Relaxed structures from a DFT study of the fcc Ir(111) / 12.1 N atoms per nm² / fcc Ir(111) junction

They can include metastable forms and reference structures, such as a clean host or a free molecule. Learned potentials proposed many of the starting structures, and made any amorphous part.

The stack (Ir90N7), relaxed in r2SCAN under constraints:
97
Lattice="8.1564 0 0 -4.0782 7.0637 0 0 0 35" pbc="T T F"
Ir 0 1.57 6.5
Ir 2.719 1.57 6.5
Ir 5.438 1.57 6.5
Ir -1.359 3.924 6.5
Ir 1.359 3.924 6.5
Ir 4.078 3.924 6.5
Ir -2.719 6.279 6.5
Ir 0 6.279 6.5
Ir 2.719 6.279 6.5
Ir 1.359 0.785 8.72
Ir 4.078 0.785 8.72
Ir 6.797 0.785 8.72
Ir 0 3.139 8.72
Ir 2.719 3.139 8.72
Ir 5.438 3.139 8.72
Ir -1.359 5.494 8.72
Ir 1.359 5.494 8.72
Ir 4.078 5.494 8.72
Ir 5.436 0.004 10.907
Ir 1.358 2.357 10.95
Ir 4.08 2.355 10.899
Ir 6.792 2.356 10.899
Ir -0.006 4.705 10.907
Ir 2.721 4.705 10.907
Ir 5.436 4.703 10.899
Ir -1.358 7.061 10.95
Ir 4.073 7.06 10.95
Ir -0.007 1.571 13.115
Ir 2.722 1.571 13.116
Ir 5.436 1.559 13.124
Ir -1.354 3.927 13.124
Ir 4.069 3.927 13.124
Ir -2.72 6.271 13.115
Ir 1.357 3.934 13.16
Ir 0.009 6.271 13.16
Ir 2.705 6.27 13.159
Ir 4.099 0.758 15.428
Ir 6.769 0.757 15.427
Ir 5.432 3.134 15.428
Ir 0.002 3.167 15.429
Ir 2.708 3.168 15.428
Ir -1.333 5.478 15.429
Ir 4.043 5.48 15.427
Ir 1.356 0.78 15.486
Ir 1.356 5.49 15.455
N -1.351 2.34 16.674
N 4.058 2.341 16.675
N 1.355 2.429 16.695
N -2.725 4.72 16.674
N -1.295 7.019 16.695
N 4.005 7.019 16.695
N 1.354 5.487 17.457
Ir 4.066 2.344 18.647
Ir 6.796 2.344 18.648
Ir 5.431 4.708 18.648
Ir 5.433 0.017 18.678
Ir 1.354 2.342 18.654
Ir -0.028 4.689 18.675
Ir 2.734 4.691 18.678
Ir -4.077 7.061 18.655
Ir -1.37 7.059 18.654
Ir 1.352 0.777 20.888
Ir 4.071 0.779 20.88
Ir 6.79 0.778 20.881
Ir -0.011 3.13 20.881
Ir 2.714 3.13 20.88
Ir 5.429 3.13 20.897
Ir -1.369 5.483 20.881
Ir 1.352 5.486 20.938
Ir 4.073 5.485 20.881
Ir -0.01 1.563 23.106
Ir 2.715 1.563 23.105
Ir 5.431 1.563 23.112
Ir -1.369 3.914 23.112
Ir 1.352 3.918 23.109
Ir 4.073 3.915 23.112
Ir -2.726 6.267 23.106
Ir -0.005 6.269 23.109
Ir 2.709 6.269 23.109
Ir 1.353 2.346 25.309
Ir 4.072 2.346 25.309
Ir 6.791 2.346 25.309
Ir -0.006 4.701 25.309
Ir 2.713 4.701 25.309
Ir 5.432 4.701 25.309
Ir -1.365 7.055 25.309
Ir 1.353 7.055 25.309
Ir 4.072 7.055 25.309
Ir 1.353 0.776 27.529
Ir 4.072 0.776 27.529
Ir 6.791 0.776 27.529
Ir -0.006 3.131 27.529
Ir 2.713 3.131 27.529
Ir 5.432 3.131 27.529
Ir -1.365 5.485 27.529
Ir 1.353 5.485 27.529
Ir 4.072 5.485 27.529

The stack (Ir90N7), relaxed in r2SCAN under constraints:
97
Lattice="8.1564 0 0 -4.0782 7.0637 0 0 0 35" pbc="T T F"
Ir 0 1.57 6.5
Ir 2.719 1.57 6.5
Ir 5.438 1.57 6.5
Ir -1.359 3.924 6.5
Ir 1.359 3.924 6.5
Ir 4.078 3.924 6.5
Ir -2.719 6.279 6.5
Ir 0 6.279 6.5
Ir 2.719 6.279 6.5
Ir 1.359 0.785 8.72
Ir 4.078 0.785 8.72
Ir 6.797 0.785 8.72
Ir 0 3.139 8.72
Ir 2.719 3.139 8.72
Ir 5.438 3.139 8.72
Ir -1.359 5.494 8.72
Ir 1.359 5.494 8.72
Ir 4.078 5.494 8.72
Ir 0.001 0 10.924
Ir 2.717 0 10.917
Ir 5.433 0 10.923
Ir 1.359 2.353 10.917
Ir 4.073 2.351 10.917
Ir 6.794 2.355 10.92
Ir -0.005 4.706 10.92
Ir 2.717 4.704 10.923
Ir 5.437 4.706 10.92
Ir -0.002 1.566 13.15
Ir 2.713 1.567 13.132
Ir 5.43 1.567 13.148
Ir -1.363 3.922 13.091
Ir 1.357 3.921 13.149
Ir 4.072 3.919 13.148
Ir -2.722 6.279 13.149
Ir -0.004 6.278 13.148
Ir 2.715 6.276 13.142
Ir 1.349 0.779 15.382
Ir 4.078 0.779 15.381
Ir 6.793 0.777 15.375
Ir 0.017 3.126 15.352
Ir 2.714 3.143 15.381
Ir 5.411 3.124 15.355
Ir -1.362 5.515 15.351
Ir 1.363 5.496 15.374
Ir 4.069 5.494 15.375
N -1.364 3.922 16.571
N 6.792 0.862 17.334
N 1.286 5.453 17.334
N 4.142 5.452 17.334
N 1.339 0.774 17.354
N 4.086 0.773 17.355
N 2.711 3.153 17.355
Ir 2.714 6.277 18.543
Ir -0.012 1.601 18.602
Ir 2.712 1.567 18.601
Ir 5.438 1.6 18.6
Ir -1.365 3.923 18.574
Ir 1.322 3.913 18.601
Ir 4.104 3.912 18.6
Ir -2.699 6.255 18.601
Ir -0.029 6.254 18.601
Ir 0 0.002 20.913
Ir 5.427 0.003 20.914
Ir -1.365 2.366 20.869
Ir 1.347 2.359 20.905
Ir 4.081 2.359 20.905
Ir -2.713 4.702 20.869
Ir -0.017 4.702 20.869
Ir 2.714 4.702 20.914
Ir -1.364 7.055 20.905
Ir 1.357 0.786 23.13
Ir 4.069 0.787 23.13
Ir 6.791 0.788 23.079
Ir -0.001 3.136 23.121
Ir 2.714 3.135 23.13
Ir 5.428 3.137 23.122
Ir -1.365 5.499 23.121
Ir 1.35 5.492 23.079
Ir 4.076 5.492 23.079
Ir -0.005 1.57 25.309
Ir 2.714 1.57 25.309
Ir 5.433 1.57 25.309
Ir -1.364 3.925 25.309
Ir 1.355 3.925 25.309
Ir 4.074 3.925 25.309
Ir -2.723 6.28 25.309
Ir -0.005 6.28 25.309
Ir 2.714 6.28 25.309
Ir 2.714 0.001 27.529
Ir 5.433 0.001 27.529
Ir 8.152 0.001 27.529
Ir 1.355 2.355 27.529
Ir 4.074 2.355 27.529
Ir 6.792 2.355 27.529
Ir -0.005 4.71 27.529
Ir 2.714 4.71 27.529
Ir 5.433 4.71 27.529

The stack (Ir90N7), relaxed in r2SCAN under constraints:
97
Lattice="8.1564 0 0 -4.0782 7.0637 0 0 0 35" pbc="T T F"
Ir 0 1.57 6.5
Ir 2.719 1.57 6.5
Ir 5.438 1.57 6.5
Ir -1.359 3.924 6.5
Ir 1.359 3.924 6.5
Ir 4.078 3.924 6.5
Ir -2.719 6.279 6.5
Ir 0 6.279 6.5
Ir 2.719 6.279 6.5
Ir 1.359 0.785 8.72
Ir 4.078 0.785 8.72
Ir 6.797 0.785 8.72
Ir 0 3.139 8.72
Ir 2.719 3.139 8.72
Ir 5.438 3.139 8.72
Ir -1.359 5.494 8.72
Ir 1.359 5.494 8.72
Ir 4.078 5.494 8.72
Ir -0.001 0.003 10.908
Ir -1.356 2.355 10.9
Ir 1.355 2.356 10.9
Ir 4.078 2.356 10.949
Ir -2.716 4.706 10.908
Ir 0 4.703 10.9
Ir 2.715 4.706 10.907
Ir -1.362 7.061 10.949
Ir 1.361 7.061 10.949
Ir 0 1.56 13.127
Ir 2.713 1.571 13.116
Ir 5.443 1.571 13.116
Ir -1.366 3.927 13.127
Ir 1.366 3.927 13.126
Ir 0 6.27 13.116
Ir 4.078 3.932 13.159
Ir -2.729 6.271 13.158
Ir 2.727 6.272 13.158
Ir 1.337 0.756 15.432
Ir 6.822 0.758 15.431
Ir -0.001 3.135 15.439
Ir 2.727 3.169 15.433
Ir 5.43 3.169 15.432
Ir -1.392 5.484 15.432
Ir 1.391 5.481 15.433
Ir 4.078 5.49 15.429
Ir 4.079 0.782 15.484
N 1.372 2.342 16.679
N 6.783 2.343 16.68
N 4.079 2.428 16.699
N -0.001 4.721 16.679
N -1.424 7.022 16.699
N 1.426 7.022 16.699
N 4.079 5.489 17.42
Ir 1.355 2.347 18.663
Ir 4.076 2.344 18.656
Ir 6.798 2.349 18.663
Ir -0.004 4.701 18.663
Ir 2.714 4.701 18.666
Ir 5.44 4.7 18.667
Ir -1.355 7.06 18.657
Ir 1.354 7.058 18.655
Ir 4.077 7.061 18.667
Ir 0 1.572 20.89
Ir 2.72 1.565 20.885
Ir 5.437 1.562 20.885
Ir -1.351 3.913 20.89
Ir 1.35 3.912 20.889
Ir 4.079 3.913 20.908
Ir -2.715 6.274 20.909
Ir 0.002 6.272 20.885
Ir 2.715 6.274 20.908
Ir 1.357 0.772 23.103
Ir 4.077 0.776 23.114
Ir 6.797 0.772 23.103
Ir 2.721 3.135 23.103
Ir 5.433 3.134 23.103
Ir -1.365 5.487 23.103
Ir 1.364 5.486 23.103
Ir 4.078 5.486 23.128
Ir 0 3.132 23.153
Ir 1.358 2.345 25.314
Ir 4.077 2.345 25.314
Ir 6.796 2.345 25.314
Ir -0.002 4.7 25.314
Ir 2.717 4.7 25.314
Ir 5.436 4.7 25.314
Ir -1.361 7.054 25.314
Ir 1.358 7.054 25.314
Ir 4.077 7.054 25.314
Ir -0.002 1.56 27.534
Ir 2.717 1.56 27.534
Ir 5.436 1.56 27.534
Ir -1.361 3.915 27.534
Ir 1.358 3.915 27.534
Ir 4.077 3.915 27.534
Ir -2.72 6.27 27.534
Ir -0.002 6.27 27.534
Ir 2.717 6.27 27.534

The stack (Ir90N7), relaxed in r2SCAN under constraints:
97
Lattice="8.1564 0 0 -4.0782 7.0637 0 0 0 35" pbc="T T F"
Ir 0 1.57 6.5
Ir 2.719 1.57 6.5
Ir 5.438 1.57 6.5
Ir -1.359 3.924 6.5
Ir 1.359 3.924 6.5
Ir 4.078 3.924 6.5
Ir -2.719 6.279 6.5
Ir 0 6.279 6.5
Ir 2.719 6.279 6.5
Ir 1.359 0.785 8.72
Ir 4.078 0.785 8.72
Ir 6.797 0.785 8.72
Ir 0 3.139 8.72
Ir 2.719 3.139 8.72
Ir 5.438 3.139 8.72
Ir -1.359 5.494 8.72
Ir 1.359 5.494 8.72
Ir 4.078 5.494 8.72
Ir 2.72 0.001 10.886
Ir 1.359 2.35 10.932
Ir 4.076 2.358 10.944
Ir 6.795 2.353 10.919
Ir -0.004 4.711 10.932
Ir 2.72 4.71 10.938
Ir 5.436 4.708 10.889
Ir 1.361 7.06 10.944
Ir 4.076 7.063 10.889
Ir -0.016 1.562 13.135
Ir 2.721 1.568 13.142
Ir -1.374 3.914 13.135
Ir 1.356 3.922 13.088
Ir -2.722 6.277 13.082
Ir -0.001 6.282 13.142
Ir 5.439 1.57 13.173
Ir 4.077 3.93 13.161
Ir 2.724 6.275 13.161
Ir 1.369 0.777 15.336
Ir -1.361 5.506 15.336
Ir 4.104 0.8 15.425
Ir 6.762 0.792 15.432
Ir -0.032 3.121 15.422
Ir 2.723 3.135 15.44
Ir 5.426 3.105 15.432
Ir 1.358 5.5 15.44
Ir 4.136 5.527 15.422
N 1.328 2.29 16.665
N -0.072 4.714 16.665
N 2.762 4.734 16.673
N -2.51 6.399 16.723
N 3.955 0.713 17.407
N 6.795 0.713 17.405
N 5.375 3.173 17.405
Ir 1.29 2.33 18.638
Ir 3.984 2.314 18.649
Ir 6.751 2.327 18.642
Ir -0.055 4.661 18.638
Ir 2.631 4.658 18.645
Ir -1.551 6.953 18.564
Ir 1.278 7.002 18.649
Ir 5.344 4.626 18.781
Ir 3.959 7.024 18.781
Ir 1.281 0.743 20.916
Ir 3.977 0.726 20.91
Ir -0.083 3.091 20.888
Ir 2.641 3.084 20.89
Ir -1.435 5.447 20.916
Ir 3.992 5.444 20.938
Ir 1.273 5.454 20.89
Ir 6.715 0.736 20.977
Ir 5.354 3.093 20.977
Ir -0.067 1.526 23.136
Ir 2.643 1.524 23.136
Ir 5.36 1.525 23.131
Ir -1.43 3.887 23.136
Ir 1.282 3.879 23.138
Ir 3.996 3.875 23.146
Ir -2.797 6.233 23.139
Ir -0.077 6.235 23.136
Ir 2.635 6.232 23.146
Ir 1.284 2.311 25.338
Ir 4.003 2.311 25.338
Ir 6.722 2.311 25.338
Ir -0.075 4.665 25.338
Ir 2.644 4.665 25.338
Ir 5.363 4.665 25.338
Ir -1.434 7.02 25.338
Ir 1.284 7.02 25.338
Ir 4.003 7.02 25.338
Ir 1.284 0.741 27.558
Ir 4.003 0.741 27.558
Ir 6.722 0.741 27.558
Ir -0.075 3.096 27.558
Ir 2.644 3.096 27.558
Ir 5.363 3.096 27.558
Ir -1.435 5.45 27.558
Ir 1.284 5.45 27.558
Ir 4.003 5.45 27.558

The stack (Ir90N7), relaxed in r2SCAN under constraints:
97
Lattice="8.1564 0 0 -4.0782 7.0637 0 0 0 35" pbc="T T F"
Ir 0 1.57 6.5
Ir 2.719 1.57 6.5
Ir 5.438 1.57 6.5
Ir -1.359 3.924 6.5
Ir 1.359 3.924 6.5
Ir 4.078 3.924 6.5
Ir -2.719 6.279 6.5
Ir 0 6.279 6.5
Ir 2.719 6.279 6.5
Ir 1.359 0.785 8.72
Ir 4.078 0.785 8.72
Ir 6.797 0.785 8.72
Ir 0 3.139 8.72
Ir 2.719 3.139 8.72
Ir 5.438 3.139 8.72
Ir -1.359 5.494 8.72
Ir 1.359 5.494 8.72
Ir 4.078 5.494 8.72
Ir 0.003 0.005 10.942
Ir 1.356 2.356 10.937
Ir 4.079 2.354 10.933
Ir 6.797 2.353 10.889
Ir 0.002 4.708 10.888
Ir 2.716 4.704 10.942
Ir 5.436 4.708 10.887
Ir -1.359 7.059 10.933
Ir 1.36 7.062 10.92
Ir 2.721 1.566 13.091
Ir 5.449 1.558 13.135
Ir -1.356 3.921 13.085
Ir 4.078 3.925 13.141
Ir -2.723 6.275 13.141
Ir 0.017 6.27 13.137
Ir -0.003 1.573 13.163
Ir 1.355 3.922 13.164
Ir 2.72 6.277 13.175
Ir 5.435 3.147 15.334
Ir -1.369 5.489 15.332
Ir 6.813 0.748 15.424
Ir 1.356 0.777 15.446
Ir 4.111 0.763 15.43
Ir -0.059 3.171 15.422
Ir 1.399 5.499 15.423
Ir 4.055 5.507 15.424
Ir 2.722 3.144 15.451
N 1.315 2.375 16.676
N 4.153 2.357 16.673
N -1.565 4.042 16.709
N -1.328 6.994 16.672
N 6.867 0.815 17.398
N 1.364 5.414 17.397
N 4.22 5.411 17.417
Ir -2.486 4.572 18.561
Ir 2.801 4.639 18.628
Ir -3.98 7.022 18.634
Ir 1.413 7.028 18.623
Ir 1.461 2.289 18.652
Ir 4.153 2.298 18.651
Ir -1.278 7.021 18.65
Ir -1.241 2.273 18.789
Ir 0.127 4.639 18.787
Ir 0.105 1.511 20.937
Ir 2.814 1.511 20.892
Ir 5.517 1.52 20.935
Ir -1.272 3.868 20.948
Ir 1.46 3.859 20.936
Ir 4.176 3.869 20.89
Ir -2.624 6.214 20.891
Ir 0.08 6.228 20.935
Ir 2.817 6.219 20.971
Ir 1.451 0.72 23.125
Ir 4.177 0.722 23.127
Ir 6.896 0.725 23.137
Ir 2.817 3.084 23.125
Ir 1.458 5.433 23.137
Ir 4.18 5.43 23.123
Ir 0.09 3.083 23.175
Ir 5.53 3.079 23.178
Ir -1.264 5.436 23.178
Ir -1.262 2.293 25.345
Ir 1.456 2.293 25.345
Ir 4.175 2.293 25.345
Ir -2.622 4.647 25.345
Ir 0.097 4.647 25.345
Ir 2.816 4.647 25.345
Ir -3.981 7.002 25.345
Ir -1.262 7.002 25.345
Ir 1.456 7.002 25.345
Ir 0.097 1.508 27.565
Ir 2.816 1.508 27.565
Ir 5.535 1.508 27.565
Ir -1.262 3.862 27.565
Ir 1.456 3.862 27.565
Ir 4.175 3.862 27.565
Ir -2.622 6.217 27.565
Ir 0.097 6.217 27.565
Ir 2.816 6.217 27.565

The stack (Ir90N7), relaxed in r2SCAN under constraints:
97
Lattice="8.1564 0 0 -4.0782 7.0637 0 0 0 35" pbc="T T F"
Ir 0 1.57 6.5
Ir 2.719 1.57 6.5
Ir 5.438 1.57 6.5
Ir -1.359 3.924 6.5
Ir 1.359 3.924 6.5
Ir 4.078 3.924 6.5
Ir -2.719 6.279 6.5
Ir 0 6.279 6.5
Ir 2.719 6.279 6.5
Ir 1.359 0.785 8.72
Ir 4.078 0.785 8.72
Ir 6.797 0.785 8.72
Ir 0 3.139 8.72
Ir 2.719 3.139 8.72
Ir 5.438 3.139 8.72
Ir -1.359 5.494 8.72
Ir 1.359 5.494 8.72
Ir 4.078 5.494 8.72
Ir 8.153 0 10.923
Ir 1.356 2.353 10.922
Ir 4.066 2.353 10.923
Ir 6.795 2.354 10.927
Ir 0.005 4.703 10.912
Ir 2.718 4.708 10.92
Ir 5.432 4.714 10.923
Ir -1.361 7.062 10.919
Ir 1.363 7.059 10.911
Ir 0.02 1.554 13.149
Ir 2.715 1.57 13.142
Ir 5.438 1.563 13.081
Ir -1.356 3.921 13.083
Ir -2.726 6.274 13.142
Ir 0.005 6.272 13.12
Ir 1.358 3.912 13.167
Ir 4.081 3.918 13.171
Ir 2.724 6.282 13.168
Ir 4.116 0.787 15.279
Ir -1.346 5.454 15.278
Ir 6.798 0.764 15.411
Ir 0.018 3.143 15.409
Ir 2.71 3.156 15.421
Ir 5.409 3.151 15.416
Ir 1.368 5.484 15.413
Ir 4.056 5.487 15.42
Ir 1.47 0.717 15.491
N 0.045 1.54 16.65
N 5.359 1.538 16.656
N -1.374 3.999 16.653
N 2.437 0.157 17.333
N 2.672 3.114 17.393
N 4.072 5.538 17.391
N 1.237 5.556 17.387
Ir -0.1 1.623 18.632
Ir 5.398 1.615 18.628
Ir -1.421 3.929 18.626
Ir 4.033 3.944 18.635
Ir 1.278 3.958 18.62
Ir -0.134 6.35 18.639
Ir 2.644 6.323 18.618
Ir 2.633 1.599 18.722
Ir -2.793 6.328 18.721
Ir 5.358 0.036 20.896
Ir 8.082 0.038 20.918
Ir 1.281 2.389 20.918
Ir 4.018 2.385 20.922
Ir 6.721 2.392 20.885
Ir 5.373 4.738 20.924
Ir -0.078 4.751 20.897
Ir 2.647 0.035 20.976
Ir 2.646 4.744 20.97
Ir 6.72 0.817 23.115
Ir -0.071 3.18 23.115
Ir 2.646 3.171 23.126
Ir 5.366 3.174 23.139
Ir 1.282 5.532 23.122
Ir 4.007 5.53 23.126
Ir 1.284 0.821 23.172
Ir 4.006 0.821 23.17
Ir -1.433 5.529 23.169
Ir -0.071 1.605 25.339
Ir 2.648 1.605 25.339
Ir 5.367 1.605 25.339
Ir -1.43 3.96 25.339
Ir 1.288 3.96 25.339
Ir 4.007 3.96 25.339
Ir -2.79 6.314 25.339
Ir -0.071 6.314 25.339
Ir 2.648 6.314 25.339
Ir 2.648 0.035 27.559
Ir 5.367 0.035 27.559
Ir 8.085 0.035 27.559
Ir 1.288 2.39 27.559
Ir 4.007 2.39 27.559
Ir 6.726 2.39 27.559
Ir -0.071 4.744 27.559
Ir 2.648 4.744 27.559
Ir 5.367 4.744 27.559

The stack (Ir90N7), relaxed in r2SCAN under constraints:
97
Lattice="8.1564 0 0 -4.0782 7.0637 0 0 0 35" pbc="T T F"
Ir 0 1.57 6.5
Ir 2.719 1.57 6.5
Ir 5.438 1.57 6.5
Ir -1.359 3.924 6.5
Ir 1.359 3.924 6.5
Ir 4.078 3.924 6.5
Ir -2.719 6.279 6.5
Ir 0 6.279 6.5
Ir 2.719 6.279 6.5
Ir 1.359 0.785 8.72
Ir 4.078 0.785 8.72
Ir 6.797 0.785 8.72
Ir 0 3.139 8.72
Ir 2.719 3.139 8.72
Ir 5.438 3.139 8.72
Ir -1.359 5.494 8.72
Ir 1.359 5.494 8.72
Ir 4.078 5.494 8.72
Ir 1.357 2.353 10.922
Ir 4.076 2.353 10.921
Ir 6.795 2.352 10.924
Ir -0.001 4.709 10.925
Ir 2.717 4.71 10.92
Ir 5.434 4.709 10.924
Ir -1.362 7.062 10.922
Ir 1.359 7.061 10.92
Ir 4.072 7.06 10.92
Ir -0.007 1.566 13.15
Ir 2.716 1.568 13.079
Ir -1.363 3.922 13.149
Ir -2.726 6.274 13.15
Ir 2.714 6.276 13.138
Ir 5.438 1.568 13.15
Ir 1.354 3.926 13.151
Ir 4.077 3.926 13.15
Ir -0.001 6.273 13.151
Ir 1.338 0.772 15.331
Ir 4.09 0.775 15.329
Ir 2.716 3.155 15.329
Ir 6.793 0.788 15.4
Ir -0.006 3.138 15.395
Ir 5.438 3.14 15.395
Ir -1.364 5.489 15.395
Ir 1.349 5.488 15.4
Ir 4.078 5.489 15.4
N 2.714 1.567 16.567
N 6.791 0.807 17.377
N 0.069 3.093 17.355
N 5.36 3.095 17.356
N 1.331 5.478 17.377
N 4.094 5.477 17.377
N -1.365 5.577 17.355
Ir 2.712 1.566 18.542
Ir 0.031 1.556 18.632
Ir 5.394 1.557 18.633
Ir -1.364 3.922 18.561
Ir 1.382 3.893 18.632
Ir 4.045 3.893 18.633
Ir -2.716 6.313 18.632
Ir -0.016 6.314 18.632
Ir 2.712 6.275 18.617
Ir 1.343 0.776 20.868
Ir 4.082 0.776 20.868
Ir 6.791 0.78 20.942
Ir 2.713 3.148 20.868
Ir 1.353 5.49 20.941
Ir 4.071 5.491 20.942
Ir -0.009 3.138 20.951
Ir 5.434 3.138 20.95
Ir -1.366 5.487 20.951
Ir 0.003 0.002 23.123
Ir 2.712 0.001 23.132
Ir 5.422 0.001 23.124
Ir 1.357 2.349 23.132
Ir 4.067 2.348 23.133
Ir 6.789 2.352 23.133
Ir -0.007 4.705 23.133
Ir 2.712 4.695 23.124
Ir 5.431 4.704 23.133
Ir -0.008 1.565 25.331
Ir 2.711 1.565 25.331
Ir 5.429 1.565 25.331
Ir -1.368 3.92 25.331
Ir 1.351 3.92 25.331
Ir 4.07 3.92 25.331
Ir -2.727 6.274 25.331
Ir -0.008 6.274 25.331
Ir 2.711 6.274 25.331
Ir 1.351 0.78 27.551
Ir 4.07 0.78 27.551
Ir 6.789 0.78 27.551
Ir -0.008 3.135 27.551
Ir 2.711 3.135 27.551
Ir 5.429 3.135 27.551
Ir -1.368 5.489 27.551
Ir 1.351 5.489 27.551
Ir 4.07 5.489 27.551

The stack (Ir90N7), relaxed in r2SCAN under constraints:
97
Lattice="8.1564 0 0 -4.0782 7.0637 0 0 0 35" pbc="T T F"
Ir 0 1.57 6.5
Ir 2.719 1.57 6.5
Ir 5.438 1.57 6.5
Ir -1.359 3.924 6.5
Ir 1.359 3.924 6.5
Ir 4.078 3.924 6.5
Ir -2.719 6.279 6.5
Ir 0 6.279 6.5
Ir 2.719 6.279 6.5
Ir 1.359 0.785 8.72
Ir 4.078 0.785 8.72
Ir 6.797 0.785 8.72
Ir 0 3.139 8.72
Ir 2.719 3.139 8.72
Ir 5.438 3.139 8.72
Ir -1.359 5.494 8.72
Ir 1.359 5.494 8.72
Ir 4.078 5.494 8.72
Ir -0.001 0 10.906
Ir 5.438 0.002 10.913
Ir -1.361 2.357 10.908
Ir 4.08 2.356 10.904
Ir -2.718 4.706 10.908
Ir -0.006 4.706 10.904
Ir 2.721 4.708 10.913
Ir 1.355 2.36 10.957
Ir -1.357 7.057 10.957
Ir -0.006 1.567 13.126
Ir 2.721 1.571 13.123
Ir 5.437 1.56 13.132
Ir -1.36 3.924 13.124
Ir 1.367 3.931 13.146
Ir 4.069 3.929 13.132
Ir -2.724 6.276 13.126
Ir 0.009 6.282 13.146
Ir 2.711 6.275 13.138
Ir 6.757 0.731 15.433
Ir 4.104 0.779 15.446
Ir 5.414 3.126 15.441
Ir 2.726 3.165 15.446
Ir 1.387 5.511 15.429
Ir 4.011 5.487 15.432
Ir 1.344 0.776 15.477
Ir 0.011 3.146 15.458
Ir -1.349 5.501 15.458
N 2.758 0.005 16.7
N 4.062 2.346 16.703
N 6.777 2.309 16.684
N 1.383 2.387 16.7
N 5.388 4.715 16.684
N 0.076 4.754 16.7
N 4.006 7.023 16.711
Ir 6.791 2.348 18.646
Ir 5.428 4.709 18.646
Ir 2.725 0 18.66
Ir 1.362 2.361 18.66
Ir 4.074 2.353 18.658
Ir 0.013 4.718 18.654
Ir 2.711 4.721 18.723
Ir 1.365 7.053 18.724
Ir 4.066 7.058 18.659
Ir 1.35 0.781 20.885
Ir 4.068 0.787 20.881
Ir 6.792 0.789 20.881
Ir -0.013 3.135 20.886
Ir 2.714 3.132 20.881
Ir 5.434 3.139 20.891
Ir -1.371 5.487 20.886
Ir 1.343 5.486 20.885
Ir 4.079 5.489 20.881
Ir -0.009 1.566 23.104
Ir 2.719 1.571 23.099
Ir 5.435 1.57 23.115
Ir -1.363 3.924 23.11
Ir 1.356 3.931 23.105
Ir 4.076 3.924 23.115
Ir -2.728 6.275 23.104
Ir 0.003 6.275 23.105
Ir 2.718 6.28 23.118
Ir 2.717 0 25.31
Ir 5.436 0 25.31
Ir 8.155 0 25.31
Ir 1.358 2.355 25.31
Ir 4.077 2.355 25.31
Ir 6.795 2.355 25.31
Ir -0.002 4.709 25.31
Ir 2.717 4.709 25.31
Ir 5.436 4.709 25.31
Ir 1.358 0.785 27.53
Ir 4.077 0.785 27.53
Ir 6.795 0.785 27.53
Ir -0.002 3.14 27.53
Ir 2.717 3.14 27.53
Ir 5.436 3.14 27.53
Ir -1.361 5.494 27.53
Ir 1.358 5.494 27.53
Ir 4.077 5.494 27.53

The stack (Ir89N7), relaxed in r2SCAN under constraints:
96
Lattice="8.1564 0 0 -4.0782 7.0637 0 0 0 35" pbc="T T F"
Ir 0 1.57 6.5
Ir 2.719 1.57 6.5
Ir 5.438 1.57 6.5
Ir -1.359 3.924 6.5
Ir 1.359 3.924 6.5
Ir 4.078 3.924 6.5
Ir -2.719 6.279 6.5
Ir 0 6.279 6.5
Ir 2.719 6.279 6.5
Ir 1.359 0.785 8.72
Ir 4.078 0.785 8.72
Ir 6.797 0.785 8.72
Ir 0 3.139 8.72
Ir 2.719 3.139 8.72
Ir 5.438 3.139 8.72
Ir -1.359 5.494 8.72
Ir 1.359 5.494 8.72
Ir 4.078 5.494 8.72
Ir -1.36 2.359 10.929
Ir 1.357 2.359 10.929
Ir 4.077 2.354 10.926
Ir -2.715 4.706 10.929
Ir -0.003 4.708 10.907
Ir 2.711 4.707 10.929
Ir -1.357 7.06 10.929
Ir 1.354 7.058 10.929
Ir 4.075 7.062 10.879
Ir -0.004 1.559 13.143
Ir -1.379 3.913 13.125
Ir 1.371 3.913 13.126
Ir -2.73 6.281 13.143
Ir -0.004 6.294 13.126
Ir 2.723 6.281 13.142
Ir 2.72 1.57 13.153
Ir 5.427 1.569 13.152
Ir 4.072 3.916 13.152
Ir -0.004 3.148 15.334
Ir -1.354 5.486 15.334
Ir 1.346 5.486 15.335
Ir 1.348 0.778 15.363
Ir 4.077 0.779 15.45
Ir 6.801 0.78 15.364
Ir 2.713 3.141 15.45
Ir 5.433 3.137 15.449
Ir 4.076 5.499 15.364
N -0.006 4.706 16.63
N 4.071 0.531 17.309
N 1.378 0.796 17.346
N 6.765 0.796 17.347
N 2.495 3.26 17.309
N 5.647 3.26 17.308
N 4.072 5.46 17.347
Ir 2.743 0.023 18.596
Ir 5.399 0.022 18.595
Ir 1.391 2.364 18.596
Ir 6.747 2.364 18.596
Ir -0.008 4.704 18.64
Ir 2.719 4.664 18.595
Ir 5.421 4.661 18.596
Ir 4.072 7.06 18.573
Ir -0.01 1.564 20.871
Ir 2.719 1.57 20.873
Ir 5.418 1.568 20.873
Ir -1.367 3.92 20.854
Ir 1.347 3.919 20.854
Ir 4.068 3.908 20.873
Ir -2.728 6.272 20.871
Ir -0.01 6.271 20.854
Ir 2.709 6.273 20.872
Ir 1.349 0.779 23.103
Ir 4.068 0.778 23.056
Ir 6.788 0.778 23.102
Ir -0.011 3.128 23.092
Ir 2.708 3.134 23.056
Ir 5.428 3.134 23.056
Ir -1.375 5.49 23.092
Ir 1.355 5.491 23.092
Ir 4.068 5.489 23.102
Ir 1.348 2.347 25.281
Ir 4.066 2.347 25.281
Ir 6.785 2.347 25.281
Ir -0.012 4.702 25.281
Ir 2.707 4.702 25.281
Ir 5.426 4.702 25.281
Ir -1.371 7.057 25.281
Ir 1.348 7.057 25.281
Ir 4.066 7.057 25.281
Ir -0.012 1.563 27.5
Ir 2.707 1.563 27.5
Ir 5.426 1.563 27.5
Ir -1.371 3.917 27.5
Ir 1.348 3.917 27.5
Ir 4.066 3.917 27.5
Ir -2.731 6.272 27.5
Ir -0.012 6.272 27.5
Ir 2.707 6.272 27.5
